Relaxed structures from a DFT study of Ruddlesden-Popper Ca2TiO4; (001) film at +2% biaxial strain

They can include metastable forms, forms that only their symmetry keeps from distorting, and reference structures, such as a clean host or a free molecule. Many lattices were held, and may come from another functional. Learned potentials proposed many of the starting structures, and made any amorphous part.

A crystal, started in the Ruddlesden–Popper n = 1 structure (Ca2TiO4), loosely relaxed in PBEsol while clamped as a (001) film:
{"group": "Pbca", "cell": {"a": 5.501, "b": 5.501, "c": 11.548}, "sites": [["Ca", "8c", 0.0139, 0.5387, 0.3526], ["O", "8c", 0.0705, 0.5218, 0.8357], ["O", "8c", 0.2172, 0.7164, 0.5238], ["Ti", "4b", 0, 0, 0.5]]}

A crystal, started in the Ruddlesden–Popper n = 1 structure (Ca2TiO4), loosely relaxed in PBEsol while clamped as a (001) film:
{"group": "P2_1", "cell": {"a": 5.501, "b": 5.501, "c": 11.534, "beta": 90.03}, "sites": [["Ca", "2a", 0.0147, 0.5316, 0.3968], ["Ca", "2a", 0.019, 0.9641, 0.8974], ["Ca", "2a", 0.479, 0.5124, 0.8971], ["Ca", "2a", 0.486, 0.0376, 0.3976], ["O", "2a", 0.0621, 0.5215, 0.9149], ["O", "2a", 0.0662, 0.9583, 0.4153], ["O", "2a", 0.2196, 0.7125, 0.224], ["O", "2a", 0.2209, 0.7711, 0.7234], ["O", "2a", 0.272, 0.2153, 0.2347], ["O", "2a", 0.2857, 0.2754, 0.7342], ["O", "2a", 0.4328, 0.477, 0.4144], ["O", "2a", 0.4385, 0.9625, 0.9143], ["Ti", "2a", 0.0009, 0.0059, 0.2514], ["Ti", "2a", 0.4949, 0.5111, 0.2495]]}

A crystal, started in the Ruddlesden–Popper n = 1 structure (Ca2TiO4), relaxed in PBEsol while clamped as a (001) film:
{"group": "P4_2/ncm", "origin": 2, "cell": {"a": 5.501, "c": 11.449}, "sites": [["Ca", "8i", 0.0199, 0.0199, 0.1457], ["O", "4a", 0.25, 0.75, 0], ["O", "4e", 0.25, 0.25, 0.468], ["O", "8i", 0.0521, 0.0521, 0.6659], ["Ti", "4c", 0, 0, 0.5]]}

A crystal, started in the Ruddlesden–Popper n = 1 structure (Ca2TiO4), relaxed in r2SCAN+rVV10 while clamped as a (001) film:
{"group": "P4_2/ncm", "origin": 2, "cell": {"a": 5.484, "c": 11.538}, "sites": [["Ca", "8i", 0.0177, 0.0177, 0.1459], ["O", "4a", 0.25, 0.75, 0], ["O", "4e", 0.25, 0.25, 0.4696], ["O", "8i", 0.049, 0.049, 0.6655], ["Ti", "4c", 0, 0, 0.5]]}

A crystal, started in the Ruddlesden–Popper n = 1 structure (Ca2TiO4), relaxed in LDA while clamped as a (001) film:
{"group": "P4_2/ncm", "origin": 2, "cell": {"a": 5.442, "c": 11.322}, "sites": [["Ca", "8i", 0.0196, 0.0196, 0.1455], ["O", "4a", 0.25, 0.75, 0], ["O", "4e", 0.25, 0.25, 0.4675], ["O", "8i", 0.0532, 0.0532, 0.6664], ["Ti", "4c", 0, 0, 0.5]]}
